Relaxed crystal structures

Y2TaN3 (C2/m), relaxed in r2SCAN:
{"group": "C2/m", "cell": {"a": 5.723, "b": 9.902, "c": 5.761, "beta": 109.29}, "sites": [["Ta", "4g", 0, 0.1667, 0], ["Y", "2b", 0, 0.5, 0], ["Y", "2c", 0, 0, 0.5], ["Y", "4h", 0, 0.6655, 0.5], ["N", "4i", 0.2236, 0, 0.2224], ["N", "8j", 0.2501, 0.3248, 0.2274]]}

TaNb2GaC2 (P63/mmc), relaxed in r2SCAN:
{"group": "P6_3/mmc", "cell": {"a": 3.109, "c": 19.03}, "sites": [["Ta", "2a", 0, 0, 0], ["Nb", "4f", "1/3", "2/3", 0.135], ["Ga", "2b", 0, 0, 0.25], ["C", "4f", "1/3", "2/3", 0.5683]]}

TaNb2InC2 (P63/mmc), relaxed in r2SCAN:
{"group": "P6_3/mmc", "cell": {"a": 3.136, "c": 19.899}, "sites": [["Ta", "2a", 0, 0, 0], ["Nb", "4f", "1/3", "2/3", 0.1276], ["In", "2b", 0, 0, 0.25], ["C", "4f", "1/3", "2/3", 0.5652]]}

TaNb2InC2 (R3m), relaxed in r2SCAN:
{"group": "R3m", "cell": {"a": 3.132, "c": 29.907}, "sites": [["In", "3a", 0, 0, 0], ["Nb", "3a", 0, 0, 0.748], ["C", "3a", 0, 0, 0.4563], ["Ta", "3a", 0, 0, 0.1663], ["C", "3a", 0, 0, 0.8765], ["Nb", "3a", 0, 0, 0.5849]]}
